Relaxed point defects in ZrAl2 (Fd-3m)

Each is one defect in a periodic cell, named by the atoms that it adds and removes. Nearby atoms may have rearranged, and its site needn't be the most stable one. Unless it was free, the lattice is the bulk crystal's, which may come from another functional.

One Zr vacancy (Al32Zr15), relaxed in r2SCAN:
47
Lattice="-7.5015 7.5015 0 0 -7.5015 -7.5015 -7.5015 0 7.5015" pbc="T T T"
Zr -0.908 -4.718 -4.718
Zr -4.718 -0.908 -4.718
Al -3.751 -3.751 -3.751
Al -1.875 -1.875 -3.751
Al -7.516 -0.015 -3.721
Al -5.611 1.89 -3.721
Zr -6.569 -2.813 -2.813
Zr -10.315 0.932 -2.813
Al -1.875 -3.751 -1.875
Al -3.751 -1.875 -1.875
Al -5.628 0.002 -1.87
Al -7.5 1.873 -1.87
Zr -4.718 -4.718 -0.908
Zr -8.44 -0.938 -0.938
Zr -0.908 -0.908 -0.908
Zr -4.688 2.814 -0.938
Al -7.516 -3.721 -0.015
Al -5.628 -1.87 0.002
Al -11.223 -0.015 -0.015
Al -3.756 0.002 0.002
Al -9.371 1.873 0.002
Al -1.905 1.89 -0.015
Al -7.5 3.745 0.002
Al -5.611 5.597 -0.015
Zr -10.315 -2.813 0.932
Zr -6.564 0.938 0.938
Zr -10.315 4.688 0.943
Al -5.611 -3.721 1.89
Al -7.5 -1.87 1.873
Al -9.371 0.002 1.873
Al -1.905 -0.015 1.89
Al -11.223 1.89 1.89
Al -3.756 1.873 1.873
Al -5.628 3.745 1.873
Al -7.516 5.597 1.89
Zr -4.688 -0.938 2.814
Zr -8.44 2.814 2.814
Al -7.5 0.002 3.745
Al -5.628 1.873 3.745
Al -11.247 3.756 3.756
Al -9.382 5.621 3.756
Zr -10.315 0.943 4.688
Zr -14.06 4.688 4.688
Al -5.611 -0.015 5.597
Al -7.516 1.89 5.597
Al -9.382 3.756 5.621
Al -11.247 5.621 5.621

One Al vacancy (Al31Zr16), relaxed in r2SCAN:
47
Lattice="-7.5015 7.5015 0 0 -7.5015 -7.5015 -7.5015 0 7.5015" pbc="T T T"
Al -3.748 -5.627 -5.627
Al -5.627 -3.748 -5.627
Al -7.501 -1.871 -5.618
Al -9.373 0 -5.618
Zr -0.931 -4.684 -4.684
Zr -4.684 -0.931 -4.684
Al -3.751 -3.751 -3.751
Al -7.502 0 -3.751
Al -5.627 -5.627 -3.748
Zr -6.57 -2.817 -2.817
Zr -10.319 0.931 -2.817
Al -7.501 -5.618 -1.871
Al -3.754 -1.875 -1.875
Al -13.12 0 -1.871
Al -5.631 0 -1.883
Al -7.502 1.871 -1.883
Al -9.377 3.748 -1.875
Zr -8.455 -0.953 -0.953
Zr -4.684 -4.684 -0.931
Zr -0.932 -0.932 -0.932
Zr -4.705 2.797 -0.896
Al -9.373 -5.618 0
Al -7.502 -3.751 0
Al -13.12 -1.871 0
Al -5.631 -1.883 0
Al -11.252 0 0
Al -3.751 0 0
Al -9.385 1.871 0
Al -7.502 3.751 0
Zr -10.319 -2.817 0.931
Zr -6.569 0.932 0.932
Zr -10.298 4.705 0.896
Zr -14.05 0.953 0.953
Al -7.502 -1.883 1.871
Al -9.385 0 1.871
Al -11.178 1.977 1.977
Al -13.026 3.825 1.977
Zr -4.705 -0.896 2.797
Zr -8.397 2.797 2.797
Al -9.377 -1.875 3.748
Al -9.478 5.525 3.676
Al -7.502 0 3.751
Al -13.026 1.977 3.825
Zr -10.298 0.896 4.705
Zr -14.107 4.705 4.705
Al -9.478 3.676 5.525
Al -11.327 5.525 5.525
